Relaxed surfaces of SiGe (F-43m)

Miller indices refer to the conventional cell with roughly a = 5.5 Å. A slab's termination, or an adsorbate's site, needn't be the most stable one. Unless it was free, the lattice is the bulk crystal's, which may come from another functional.

A (110) slab (5 Ge and 5 Si atoms), relaxed in r2SCAN:
10
Lattice="3.921 0 0 0 5.5452 0 0 0 21.7421" pbc="T T F"
Ge 1.961 1.48 6.67
Si 0 0.321 7.438
Si 1.961 2.613 8.847
Ge 0 4.008 8.897
Ge 1.961 1.297 10.871
Si 0 5.435 10.871
Ge 0 4.008 12.845
Si 1.961 2.613 12.895
Si 0 0.321 14.304
Ge 1.961 1.48 15.072

A (110) slab with CO added as an adsorbate (1 C, 10 Ge, 1 O and 10 Si atoms), relaxed in r2SCAN with the first 12 atoms held:
22
Lattice="3.921 5.5452 0 -3.921 5.5452 0 0 0 21.7421" pbc="T T F"
Ge -1.961 7.025 5.42
Ge 1.961 7.025 5.42
Si 0 0.321 6.188
Si 0 5.866 6.188
Ge 0 4.008 7.647
Si -1.961 8.158 7.597
Si 1.961 8.158 7.597
Ge 0 9.553 7.647
Si 0 5.435 9.621
Ge -1.961 6.842 9.621
Ge 1.961 6.842 9.621
Si 0 10.98 9.621
Ge -0.002 4.007 11.548
Si -1.976 8.162 11.644
Si 1.974 8.16 11.645
Ge 0 9.556 11.61
Si -0.002 0.32 13.096
Si -0.003 5.711 13.242
Ge -1.991 7.074 13.845
Ge 1.986 7.071 13.847
C -0.015 4.73 14.804
O -0.022 4.264 15.845
